Relaxed structures from a DFT study of interstitial H near the interface of Hf0.5Zr0.5O2/SiO2 on Si(001)

They can include metastable forms and reference structures, such as a clean host or a free molecule. Learned potentials proposed many of the starting structures, and made any amorphous part.

A periodic cell (H5Hf17O130Si122Zr16, charge -1), relaxed in r2SCAN:
290
Lattice="10.8885 0 0 0 10.8885 0 1.0861 -0.355 38.0228" pbc="T T T"
O 2.886 2.727 0.157
O 8.355 8.108 0.209
Si 9.49 9.274 0.245
Si 4.059 3.861 0.278
Si 1.618 1.734 0.42
Si 2.041 7.058 0.361
Si 4.15 9.392 0.425
Si 7.232 6.971 0.5
Si 7.54 1.804 0.557
Si 9.223 3.584 0.604
Si 0.285 8.163 1.534
Si 2.87 0.057 1.619
Si 8.526 0.03 1.709
Si 5.715 2.797 1.653
Si 3.067 5.474 1.716
Si 8.352 5.389 1.802
Si 5.679 8.203 1.758
Si 0.141 2.773 1.865
Si 4.323 1.385 2.981
Si 9.837 6.803 2.998
Si 1.579 9.534 3.007
Si 1.612 4.165 3.078
Si 4.387 6.806 3.137
Si 7.088 9.582 3.056
Si 9.828 1.298 3.202
Si 6.977 4.107 3.171
Si 5.687 0.039 4.396
Si 2.988 2.748 4.387
Si 0.272 5.504 4.45
Si 2.967 8.196 4.403
Si 8.464 8.177 4.379
Si 0.313 -0.042 4.505
Si 8.404 2.713 4.462
Si 5.701 5.476 4.548
Si 1.67 1.381 5.804
Si 7.041 1.366 5.81
Si 4.315 4.085 5.822
Si 9.8 4.103 5.793
Si 7.123 6.845 5.82
Si 1.629 6.85 5.806
Si 9.799 9.504 5.814
Si 4.349 9.55 5.781
Si 8.432 0.001 7.143
Si 3.022 0.031 7.182
Si 0.288 2.743 7.155
Si 5.705 2.741 7.17
Si 2.979 5.477 7.16
Si 8.464 5.465 7.188
Si 0.273 8.169 7.191
Si 5.735 8.203 7.161
Si 9.792 1.374 8.498
Si 1.641 4.121 8.533
Si 7.082 4.09 8.528
Si 4.376 6.811 8.515
Si 1.645 9.539 8.524
Si 7.106 9.547 8.545
Si 4.386 1.389 8.562
Si 9.817 6.82 8.577
Si 5.783 0.042 9.906
Si 11.137 0 9.855
Si 8.437 2.72 9.891
Si 3.038 2.795 9.896
Si 0.286 5.452 9.925
Si 5.739 5.456 9.895
Si 3.037 8.187 9.875
Si 8.446 8.182 9.941
Si 1.63 1.391 11.128
Si 1.676 6.832 11.244
Si 4.447 9.536 11.217
Si 7.121 1.377 11.337
Si 4.434 4.113 11.325
Si 9.773 4.089 11.255
Si 7.08 6.794 11.294
Si 9.791 9.575 11.309
Si 3.062 0.083 12.417
Si 11.14 2.668 12.517
Si 3.07 5.53 12.629
Si 11.207 8.207 12.592
Si 5.806 2.747 12.742
Si 8.424 5.424 12.673
Si 5.774 8.196 12.67
Si 8.428 0.004 12.769
Si 1.664 4.046 13.749
Si 1.77 9.624 13.775
Si 4.381 1.296 13.941
Si 9.837 6.849 13.935
Si 9.854 1.375 14.059
Si 4.348 6.932 14.082
Si 7.151 4.069 14.216
Si 7.101 9.495 14.2
Si 2.767 2.513 15.107
Si 11.105 5.27 15.059
Si 0.663 0.216 15.183
Si 5.953 5.789 15.348
Si 3.363 8.778 15.265
Si 5.184 10.402 15.282
Si 8.93 2.996 15.507
Si 8.365 7.863 15.494
O 1.682 1.412 15.644
O 10.019 4.205 15.693
O 7.169 6.794 15.779
H 1.06 5.933 16.075
O 3.313 3.277 16.426
O 11.276 10.26 16.557
H 5.455 -0.025 16.674
O 2.555 8.659 16.717
O 5.203 5.488 16.768
O 8.759 2.33 16.992
O 9.055 8.098 16.968
Si 1.379 9.434 17.56
O 6.837 3.703 17.667
O 10.379 5.999 17.934
Si 2.96 3.498 17.993
H 10.711 3.483 18.044
Si 5.633 4.66 18.081
O 1.907 4.713 18.178
Si 9.947 7.531 18.219
O 11.31 8.398 18.341
Si 7.975 2.774 18.383
O 2.488 2.116 18.637
Si 11.204 4.736 18.579
O 2.111 10.408 18.613
O 4.354 3.901 18.68
O 7.145 1.491 18.952
O 6.173 5.586 19.284
Si 2.018 0.862 19.525
O 8.806 3.475 19.554
O 9.096 7.596 19.617
O 11.35 1.164 19.863
O 6.507 10.05 20.002
Si 7.357 0.542 20.242
O 11.079 4.899 20.18
O 8.97 0.278 20.337
O 2.883 0.675 20.866
Si 6.209 5.287 20.863
Si 10.243 0.996 21.004
Si 9.212 7.91 21.215
O 5.148 4.173 21.389
Zr 9.647 4.383 21.381
Hf 5.858 8.819 21.377
O 7.643 4.92 21.493
O 5.954 6.727 21.531
O 10.274 9.007 21.532
O 6.976 1.188 21.668
O 3.149 5.795 21.67
O 9.93 2.39 21.847
O 3.956 8.33 21.9
O 7.776 8.39 21.912
O 9.455 6.553 22.131
O 2.753 3.169 22.166
Si 3.78 4.399 22.204
O 1.4 7.676 22.193
O 10.862 0.285 22.328
Si 2.887 7.216 22.386
O 5.265 10.322 22.612
Hf 3.078 1.056 22.793
O 11.095 4.614 23.056
Zr 11.453 9.272 23.13
Zr 7.49 6.501 23.199
O 2.455 10.007 23.293
Hf 6.473 0.874 23.573
O 4.8 1.989 23.61
O 1.497 1.8 23.71
Hf 10.317 1.605 23.902
O 3.724 4.629 23.856
O 6.295 4.982 23.854
O 8.29 1.969 24.009
O 8.708 4.849 24.03
O 5.769 7.617 24.016
Hf 1.719 3.826 24.119
O 3.22 7.226 24.057
Zr 4.325 9.199 24.154
Zr 10.315 6.028 24.554
O 8.574 7.426 24.693
O 11.331 7.895 24.692
O 10.529 -0.192 24.763
O 6.17 10.148 24.897
Zr 7.41 3.631 25.041
Hf 4.93 5.967 25
O 3.643 0.321 25.1
O 10.904 3.049 25.279
O 1.272 5.504 25.32
O 6.47 1.677 25.582
Zr 4.433 2.241 25.776
O 2.586 3.029 25.898
O 5.473 4.049 26.003
Hf 1.995 7.313 26.005
O 3.593 8.741 26.061
O 6.589 6.299 26.343
O 3.617 6.04 26.523
O 9.727 6.043 26.526
O 8.542 9.739 26.509
Hf 8.237 7.559 26.697
Zr 6.757 -0.24 26.772
Hf 10.44 10.437 26.79
O 1.384 0.778 26.916
O 1.184 9.13 26.904
Zr 2.951 10.465 26.943
O 7.895 3.75 26.961
O 9.852 1.46 27.121
Hf 0.841 2.715 27.149
O 4.608 0.907 27.405
O 6.416 8.824 27.596
Zr 6.409 4.935 27.924
O 1.692 6.804 28.04
O 9.881 7.952 28.021
O 7.205 1.139 28.229
O 10.318 3.935 28.206
Hf 8.797 2.527 28.433
O 2.165 3.749 28.354
O 4.809 3.666 28.523
Zr 3.247 5.477 28.508
O 7.98 6.165 28.536
Hf 9.919 5.9 28.689
O 5.108 6.422 28.882
O 2.709 9.658 28.925
O 10.528 10.338 28.916
Zr 11.617 8.528 29.013
Zr 5.53 1.876 29.253
O 11.724 1.875 29.44
Hf 5.709 8.339 29.427
O 7.212 3.473 29.469
O 5.324 10.463 29.712
O 3.65 1.483 29.965
Hf 2.291 2.962 30.249
O 10.947 6.959 30.165
O 9.168 1.864 30.329
O 2.797 5.113 30.42
O 7.311 8.2 30.443
Zr 10.81 0.493 30.643
Hf 3.516 10.339 30.573
O 9.488 4.633 30.804
O 4.356 8.463 30.964
O 11.753 9.365 30.952
O 5.788 2.488 31.325
Zr 7.861 3.251 31.462
O 1.906 0.853 31.694
O 1.003 3.668 31.729
Si 10.525 4.49 32.016
Si 7.648 8.429 32.003
O 3.463 3.387 32.123
O 7.034 4.962 32.166
Hf 11.101 7.861 32.181
O 2.342 7.219 32.327
O 9.113 7.885 32.287
O 9.826 0.113 32.383
O 7.4 9.981 32.375
Zr 2.457 5.181 32.529
Si 4.78 2.603 32.596
O 7.755 1.73 32.742
O 11.169 5.815 32.673
O 3.178 9.845 32.776
O 6.457 7.62 32.855
Si 8.348 0.261 33.009
O 4.21 1.139 33.019
O 4.694 5.96 33.048
Hf 4.014 7.96 33.008
Si 2.706 0.479 33.074
O 9.743 3.593 33.163
Si 6.342 5.967 33.187
O 5.397 3.33 33.928
O 11.173 8.699 33.995
O 1.9 0.778 34.415
O 2.386 5.223 34.506
O 8.204 0.066 34.636
O 7.161 5.858 34.604
Si 9.965 3.444 34.809
O 3.376 7.647 34.889
O 11.488 2.886 35.176
O 9.239 7.475 35.339
O 8.778 2.51 35.355
O 3.461 2.561 35.437
O 9.613 4.915 35.378
Si 10.739 8.145 35.432
Si 1.938 1.958 35.533
Si 5.089 2.816 35.454
Si 2.42 6.482 35.518
Si 7.787 1.253 35.647
O 6.177 1.593 35.625
Si 8.467 6.068 35.558
O 11.802 6.996 35.846
O 5.433 3.829 36.696
O 10.799 9.244 36.67
O 1.871 1.274 37.01
O 2.883 5.92 36.981
O 7.867 6.008 37.074
O 8.148 0.794 37.151
H 5.894 9.61 37.244
H 10.807 3.667 37.309
O 4.162 7.898 37.964

A periodic cell (H5Hf17O130Si122Zr16, charge +1), relaxed in r2SCAN:
290
Lattice="10.8885 0 0 0 10.8885 0 1.0861 -0.355 38.0228" pbc="T T T"
O 2.848 2.746 0.147
O 8.314 8.128 0.206
Si 4.028 3.872 0.29
Si 9.457 9.285 0.269
Si 1.588 1.747 0.418
Si 2.004 7.065 0.388
Si 4.102 9.404 0.42
Si 7.2 6.983 0.503
Si 7.508 1.815 0.574
Si 9.18 3.595 0.605
Si 0.239 8.165 1.547
Si 2.824 0.068 1.616
Si 8.482 0.037 1.72
Si 5.671 2.799 1.656
Si 3.028 5.479 1.729
Si 5.631 8.21 1.745
Si 8.309 5.399 1.803
Si 0.099 2.781 1.855
Si 4.269 1.395 2.978
Si 9.783 6.811 3.002
Si 1.528 9.549 3.002
Si 7.031 9.589 3.05
Si 1.558 4.174 3.074
Si 4.342 6.821 3.134
Si 9.782 1.312 3.198
Si 6.924 4.119 3.163
Si 5.626 0.044 4.386
Si 8.346 2.722 4.445
Si 2.926 2.755 4.38
Si 0.212 5.507 4.444
Si 2.91 8.207 4.39
Si 8.402 8.183 4.372
Si 0.255 -0.034 4.498
Si 5.644 5.484 4.54
Si 1.604 1.39 5.793
Si 6.977 1.379 5.787
Si 4.248 4.098 5.807
Si 9.73 4.109 5.779
Si 1.565 6.863 5.787
Si 7.056 6.854 5.81
Si 9.731 9.515 5.8
Si 4.282 9.561 5.767
Si 8.357 0.013 7.12
Si 0.21 2.746 7.136
Si 5.633 2.747 7.144
Si 2.905 5.489 7.14
Si 5.659 8.209 7.142
Si 2.949 0.036 7.165
Si 8.391 5.467 7.168
Si 11.091 8.177 7.169
Si 4.311 1.397 8.532
Si 9.713 1.379 8.48
Si 1.556 4.132 8.499
Si 6.997 4.099 8.504
Si 4.29 6.827 8.495
Si 9.741 6.825 8.544
Si 1.567 9.548 8.505
Si 7.023 9.564 8.513
Si 11.053 0 9.835
Si 2.949 2.802 9.846
Si 5.689 0.043 9.879
Si 8.344 2.722 9.861
Si 5.642 5.463 9.864
Si 11.093 5.461 9.895
Si 2.949 8.2 9.863
Si 8.364 8.193 9.886
Si 1.558 1.397 11.087
Si 9.679 4.1 11.208
Si 1.583 6.841 11.224
Si 6.978 6.833 11.229
Si 4.347 9.556 11.21
Si 7.022 1.377 11.3
Si 4.315 4.122 11.278
Si 9.701 9.558 11.271
Si 2.959 0.103 12.421
Si 11.054 2.671 12.451
Si 2.974 5.545 12.61
Si 8.313 5.465 12.582
Si 5.676 8.201 12.642
Si 11.114 8.204 12.581
Si 8.329 -0.021 12.708
Si 5.668 2.745 12.67
Si 1.568 4.042 13.713
Si 1.663 9.629 13.775
Si 4.279 1.323 13.949
Si 9.708 6.85 13.908
Si 9.779 1.338 13.951
Si 6.99 4.132 14.058
Si 4.255 6.942 14.067
Si 6.995 9.506 14.169
Si 10.887 5.16 14.968
Si 2.636 2.524 15.1
Si 0.555 0.21 15.193
Si 8.701 2.968 15.209
Si 3.281 8.793 15.242
Si 5.839 5.788 15.342
Si 5.094 10.419 15.269
Si 8.226 7.862 15.459
O 1.561 1.419 15.648
O 9.821 4.109 15.679
O 7.068 6.771 15.805
H 0.757 5.804 16.124
O 3.065 3.341 16.443
O 8.198 2.207 16.569
O 11.208 10.283 16.609
H 5.368 -0.037 16.67
O 2.489 8.666 16.715
O 5.09 5.459 16.755
O 8.93 8.09 16.961
H 10.792 5.95 17.091
Si 1.317 9.416 17.567
O 6.489 3.62 17.891
O 10.215 5.956 17.939
Si 7.843 2.756 18.047
Si 2.632 3.376 17.997
O 1.087 3.969 18.121
Si 5.317 4.704 18.157
Si 9.788 7.632 18.24
O 11.239 8.3 18.264
O 9.216 3.544 18.529
O 2.703 1.907 18.625
O 3.84 4.234 18.673
Si 10.551 4.428 18.747
O 2 10.286 18.737
O 7.423 1.578 19.035
O 5.944 5.623 19.328
Si 2.092 0.776 19.593
O 9.009 7.681 19.649
O 0.584 1.287 19.943
O 6.649 10.118 20.007
Si 7.525 0.583 20.3
O 10.72 4.855 20.255
O 9.128 0.287 20.414
O 2.953 0.597 20.935
Si 6.382 5.253 20.851
Si 10.375 1.046 21.087
O 7.835 4.602 21.097
Si 9.218 8.025 21.257
Hf 5.993 8.858 21.365
O 5.302 4.2 21.481
O 6.38 6.729 21.538
O 10.428 8.976 21.501
O 7.107 1.227 21.706
O 3.273 5.78 21.713
O 10.026 2.449 21.891
Zr 9.708 4.489 21.909
O 4.143 8.267 21.922
O 9.351 6.642 22.129
O 7.887 8.643 22.051
O 2.88 3.16 22.215
O 1.552 7.691 22.198
Si 3.909 4.39 22.252
O 10.968 0.291 22.392
Si 3.028 7.205 22.424
O 5.389 10.326 22.628
Hf 3.176 1.068 22.854
Zr 0.685 9.239 23.15
O 11.316 4.816 23.186
O 2.563 9.989 23.324
Zr 7.594 6.693 23.4
Hf 6.594 0.885 23.606
O 4.921 1.989 23.639
O 1.588 1.831 23.762
O 3.85 4.624 23.907
O 6.476 5.058 23.859
Hf 10.437 1.556 24.017
O 8.422 2.008 24.041
O 8.873 4.898 23.965
O 3.352 7.227 24.095
O 5.883 7.66 24.098
Hf 1.859 3.841 24.232
Zr 4.429 9.233 24.19
O 11.486 7.849 24.725
Zr 10.445 6.043 24.811
O 10.63 10.643 24.812
O 8.745 7.491 24.858
O 6.255 10.179 24.942
Hf 5.043 5.959 25.04
O 3.717 0.354 25.104
Zr 7.517 3.644 25.084
O 11 3.099 25.312
O 1.41 5.492 25.52
O 6.597 1.705 25.606
Zr 4.554 2.235 25.824
O 2.707 3.028 25.959
O 5.593 4.056 25.969
Hf 2.158 7.335 26.084
O 3.715 8.784 26.101
O 6.722 6.286 26.364
O 3.779 6.065 26.575
O 8.625 9.761 26.606
O 9.795 6.004 26.68
Zr 6.819 -0.246 26.841
O 1.46 0.799 26.923
Hf 8.307 7.6 26.87
O 1.268 9.131 26.943
Hf 10.527 10.451 26.866
O 8.005 3.763 26.98
Zr 3.019 10.485 26.99
O 9.933 1.484 27.118
Hf 0.923 2.735 27.227
O 4.725 0.869 27.412
O 6.521 8.79 27.638
Zr 6.499 4.936 27.958
O 1.894 6.88 28.117
O 9.958 7.93 28.129
O 7.295 1.141 28.262
O 10.394 3.934 28.279
O 2.248 3.761 28.401
Hf 8.883 2.516 28.48
O 4.909 3.632 28.463
Zr 3.351 5.475 28.572
O 8.022 6.189 28.62
Hf 9.953 5.867 28.855
O 5.213 6.395 28.932
O 10.606 10.345 28.949
O 2.768 9.717 28.965
Zr 11.71 8.521 29.078
Zr 5.616 1.884 29.29
O 0.902 1.873 29.432
O 7.294 3.479 29.484
Hf 5.774 8.326 29.481
O 5.417 10.466 29.726
O 3.73 1.501 29.965
O 11.076 6.931 30.218
Hf 2.345 2.954 30.297
O 9.252 1.89 30.368
O 2.914 5.087 30.462
O 7.379 8.195 30.474
Hf 3.616 10.363 30.609
Zr 10.881 0.496 30.69
O 9.538 4.693 30.814
O 4.409 8.469 30.98
O 0.896 9.369 30.995
O 5.828 2.531 31.335
Zr 7.91 3.264 31.509
O 1.969 0.874 31.689
O 1.033 3.692 31.728
Si 10.565 4.519 32.042
Si 7.705 8.417 32.041
O 3.478 3.36 32.173
O 7.068 4.974 32.164
O 9.168 7.861 32.307
Hf 11.158 7.871 32.251
O 9.871 0.127 32.402
O 2.39 7.22 32.351
O 7.458 9.971 32.392
Si 4.822 2.605 32.618
Zr 2.506 5.183 32.575
O 7.778 1.717 32.734
O 11.214 5.822 32.727
O 3.21 9.846 32.779
O 6.494 7.619 32.871
Si 8.389 0.259 33.031
O 4.276 1.114 32.992
Si 2.756 0.485 33.084
O 9.744 3.607 33.147
O 4.725 5.961 33.058
Hf 4.053 7.963 33.054
Si 6.372 5.965 33.201
O 5.432 3.336 33.942
O 11.196 8.734 34.031
O 1.928 0.788 34.401
O 2.423 5.226 34.533
O 8.229 0.073 34.65
O 7.186 5.848 34.608
Si 9.973 3.45 34.81
O 3.403 7.643 34.911
O 11.499 2.893 35.146
O 8.778 2.521 35.338
O 9.254 7.482 35.338
O 3.475 2.563 35.416
O 9.636 4.925 35.368
Si 1.948 1.969 35.526
Si 5.102 2.822 35.472
Si 10.747 8.161 35.463
O 6.185 1.595 35.625
Si 8.486 6.073 35.569
Si 2.434 6.486 35.551
Si 7.795 1.261 35.657
O 11.815 7.007 35.844
O 5.429 3.836 36.708
O 10.796 9.254 36.695
O 1.858 1.286 36.995
O 2.87 5.912 37.008
O 7.87 6.005 37.071
O 8.151 0.806 37.156
H 5.838 9.62 37.232
H 10.753 3.663 37.299
O 4.104 7.914 37.971

A periodic cell (H5Hf17O130Si122Zr16, net moment 1 μB), relaxed in r2SCAN:
290
Lattice="10.8885 0 0 0 10.8885 0 1.0861 -0.355 38.0228" pbc="T T T"
O 2.848 2.752 0.145
O 8.315 8.133 0.203
Si 4.027 3.877 0.301
Si 9.457 9.291 0.278
Si 1.589 1.752 0.43
Si 2.004 7.073 0.399
Si 4.103 9.41 0.438
Si 7.201 6.99 0.513
Si 7.507 1.82 0.588
Si 9.179 3.6 0.62
Si 2.824 0.075 1.632
Si 0.239 8.172 1.56
Si 8.481 0.041 1.733
Si 5.669 2.804 1.669
Si 3.027 5.484 1.74
Si 8.308 5.407 1.816
Si 5.633 8.215 1.761
Si 0.1 2.785 1.868
Si 4.267 1.402 2.996
Si 9.782 6.819 3.018
Si 1.526 9.556 3.019
Si 1.557 4.179 3.09
Si 7.031 9.595 3.067
Si 9.781 1.318 3.213
Si 6.922 4.127 3.178
Si 4.341 6.826 3.15
Si 5.625 0.05 4.404
Si 2.925 2.762 4.399
Si 2.909 8.213 4.407
Si 8.402 8.19 4.392
Si 0.254 -0.027 4.516
Si 8.345 2.73 4.461
Si 0.211 5.514 4.461
Si 5.643 5.49 4.557
Si 1.603 1.397 5.814
Si 6.977 1.387 5.805
Si 4.247 4.104 5.827
Si 9.727 4.119 5.797
Si 1.565 6.87 5.806
Si 7.055 6.861 5.83
Si 9.732 9.522 5.821
Si 4.28 9.568 5.787
Si 8.357 0.021 7.137
Si 2.948 0.042 7.186
Si 0.207 2.756 7.151
Si 5.632 2.753 7.162
Si 2.906 5.497 7.158
Si 8.388 5.475 7.19
Si 5.657 8.216 7.16
Si 11.091 8.183 7.188
Si 9.71 1.391 8.495
Si 1.553 4.142 8.514
Si 6.99 4.108 8.524
Si 4.289 6.837 8.517
Si 1.567 9.551 8.527
Si 7.021 9.572 8.53
Si 4.311 1.404 8.553
Si 9.738 6.837 8.566
Si 11.05 0.012 9.839
Si 5.687 0.044 9.895
Si 8.338 2.731 9.87
Si 2.945 2.811 9.852
Si 5.641 5.473 9.883
Si 11.093 5.471 9.906
Si 2.951 8.205 9.88
Si 8.362 8.208 9.902
Si 1.562 1.399 11.089
Si 9.673 4.11 11.21
Si 1.582 6.848 11.242
Si 6.982 6.843 11.246
Si 4.351 9.555 11.23
Si 7.023 1.382 11.311
Si 4.303 4.131 11.29
Si 9.695 9.587 11.283
Si 2.963 0.11 12.412
Si 11.049 2.674 12.415
Si 2.963 5.546 12.627
Si 8.333 5.481 12.572
Si 5.674 8.205 12.645
Si 11.113 8.232 12.568
Si 8.323 -0.008 12.727
Si 5.65 2.744 12.654
Si 1.543 4.014 13.701
Si 1.668 9.642 13.768
Si 4.267 1.331 13.946
Si 9.816 1.352 13.946
Si 9.708 6.889 13.898
Si 6.963 4.162 14.015
Si 4.247 6.96 14.071
Si 6.991 9.499 14.176
Si 11.028 5.318 14.949
Si 2.625 2.521 15.091
Si 8.621 2.943 15.125
Si 0.566 0.202 15.198
Si 3.278 8.805 15.232
Si 5.083 10.423 15.246
Si 5.833 5.797 15.326
Si 8.228 7.871 15.461
O 1.563 1.413 15.667
O 9.768 4.245 15.716
O 7.094 6.739 15.791
H 0.863 5.868 16.117
O 3.061 3.352 16.424
H 9.366 4.793 16.424
O 8.182 2.246 16.532
H 5.368 -0.023 16.643
O 11.194 10.258 16.598
O 5.11 5.43 16.745
O 2.491 8.66 16.706
O 8.912 8.108 16.955
Si 1.287 9.363 17.553
O 6.508 3.61 17.934
O 10.003 5.894 17.942
Si 7.867 2.747 18.043
Si 2.606 3.387 17.973
O 1.085 4.008 18.104
Si 5.314 4.685 18.151
Si 9.784 7.511 18.189
O 11.234 8.222 18.227
O 9.256 3.498 18.5
O 2.663 1.903 18.584
O 3.841 4.206 18.664
Si 10.534 4.52 18.691
O 1.953 10.257 18.73
O 7.462 1.534 18.994
O 5.921 5.621 19.326
Si 2.061 0.765 19.548
O 9.018 7.721 19.63
O 11.449 1.283 19.922
O 6.643 10.115 20
O 10.742 4.83 20.241
Si 7.523 0.576 20.287
O 9.116 0.271 20.462
Si 6.38 5.24 20.836
O 2.931 0.607 20.897
Si 10.378 1.045 21.084
O 7.836 4.593 21.081
Si 9.216 8.023 21.222
Hf 5.998 8.839 21.34
O 5.304 4.187 21.48
O 6.371 6.711 21.539
O 10.411 8.978 21.539
O 7.075 1.25 21.675
O 3.279 5.779 21.712
O 10.029 2.442 21.903
Zr 9.725 4.498 21.863
O 4.147 8.264 21.935
O 7.879 8.626 22.037
O 9.348 6.637 22.11
O 2.869 3.165 22.202
Si 3.91 4.385 22.243
O 1.554 7.689 22.2
O 11.008 0.3 22.381
Si 3.028 7.201 22.424
O 5.409 10.308 22.612
Hf 3.156 1.067 22.809
Zr 0.686 9.241 23.146
O 11.315 4.818 23.183
O 2.574 9.993 23.311
Zr 7.598 6.683 23.381
Hf 6.59 0.886 23.575
O 4.904 1.97 23.614
O 1.597 1.836 23.766
O 3.854 4.612 23.902
O 6.476 5.05 23.861
Hf 10.439 1.565 23.995
O 8.419 1.999 24.033
O 8.872 4.899 23.964
O 3.351 7.218 24.096
O 5.885 7.649 24.101
Hf 1.858 3.845 24.222
Zr 4.436 9.229 24.173
O 11.485 7.851 24.726
Zr 10.443 6.043 24.798
O 8.741 7.49 24.849
O 10.63 10.652 24.803
O 6.256 10.182 24.929
Hf 5.044 5.955 25.036
O 3.717 0.347 25.112
Zr 7.521 3.642 25.075
O 10.998 3.098 25.307
O 1.407 5.492 25.517
O 6.589 1.707 25.584
Zr 4.546 2.23 25.792
O 2.704 3.033 25.959
O 5.593 4.052 25.976
Hf 2.158 7.335 26.077
O 3.715 8.782 26.092
O 6.717 6.293 26.369
O 3.778 6.062 26.574
O 8.629 9.765 26.597
O 9.793 6.009 26.674
Zr 6.825 -0.235 26.82
O 1.463 0.802 26.925
Hf 8.308 7.603 26.857
O 1.271 9.136 26.939
Hf 10.533 10.457 26.855
O 8.003 3.765 26.977
Zr 3.026 10.487 26.979
O 9.936 1.487 27.12
Hf 0.926 2.74 27.218
O 4.722 0.89 27.407
O 6.519 8.807 27.633
Zr 6.499 4.941 27.955
O 1.891 6.884 28.113
O 9.959 7.935 28.122
O 7.29 1.151 28.25
O 10.394 3.939 28.275
O 2.244 3.77 28.4
Hf 8.883 2.522 28.474
O 4.905 3.659 28.489
Zr 3.355 5.481 28.571
O 8.024 6.192 28.619
Hf 9.956 5.874 28.845
O 5.213 6.412 28.93
O 10.608 10.349 28.945
O 2.773 9.717 28.964
Zr 11.711 8.527 29.072
Zr 5.612 1.893 29.282
O 0.903 1.88 29.436
O 7.295 3.483 29.483
Hf 5.774 8.342 29.474
O 5.414 10.48 29.727
O 3.727 1.51 29.964
O 11.074 6.94 30.215
Hf 2.345 2.964 30.294
O 9.25 1.891 30.364
O 2.906 5.099 30.462
O 7.379 8.21 30.47
Hf 3.612 10.371 30.607
Zr 10.881 0.501 30.684
O 9.541 4.694 30.815
O 4.415 8.482 30.982
O 0.9 9.375 30.992
O 5.83 2.534 31.336
Zr 7.912 3.268 31.505
O 1.969 0.878 31.691
O 1.036 3.695 31.733
Si 10.567 4.523 32.044
Si 7.707 8.425 32.037
O 3.483 3.37 32.17
O 7.071 4.978 32.167
Hf 11.161 7.879 32.249
O 9.17 7.868 32.3
O 9.874 0.133 32.402
O 2.392 7.227 32.351
O 7.462 9.977 32.396
Si 4.825 2.612 32.619
Zr 2.508 5.189 32.576
O 7.783 1.724 32.734
O 11.217 5.828 32.725
O 3.21 9.853 32.782
O 6.499 7.625 32.869
Si 8.393 0.266 33.034
O 4.275 1.123 32.993
Si 2.756 0.492 33.086
O 4.729 5.969 33.058
Hf 4.055 7.971 33.054
O 9.749 3.614 33.152
Si 6.377 5.972 33.203
O 5.433 3.342 33.945
O 11.193 8.74 34.03
O 1.928 0.796 34.404
O 2.429 5.236 34.534
O 7.188 5.857 34.611
O 8.233 0.083 34.653
Si 9.976 3.458 34.817
O 3.407 7.652 34.911
O 11.502 2.9 35.15
O 8.78 2.528 35.339
O 9.255 7.489 35.338
O 3.477 2.569 35.417
O 9.636 4.933 35.372
Si 1.95 1.974 35.534
Si 5.104 2.828 35.478
Si 10.747 8.169 35.467
O 6.188 1.601 35.625
Si 8.487 6.081 35.577
Si 2.438 6.496 35.555
Si 7.799 1.268 35.665
O 11.817 7.013 35.838
O 5.43 3.841 36.714
O 10.799 9.258 36.7
O 1.861 1.291 37
O 2.872 5.925 37.012
O 7.87 6.014 37.076
O 8.154 0.816 37.162
H 5.839 9.625 37.249
H 10.745 3.663 37.309
O 4.106 7.92 37.979
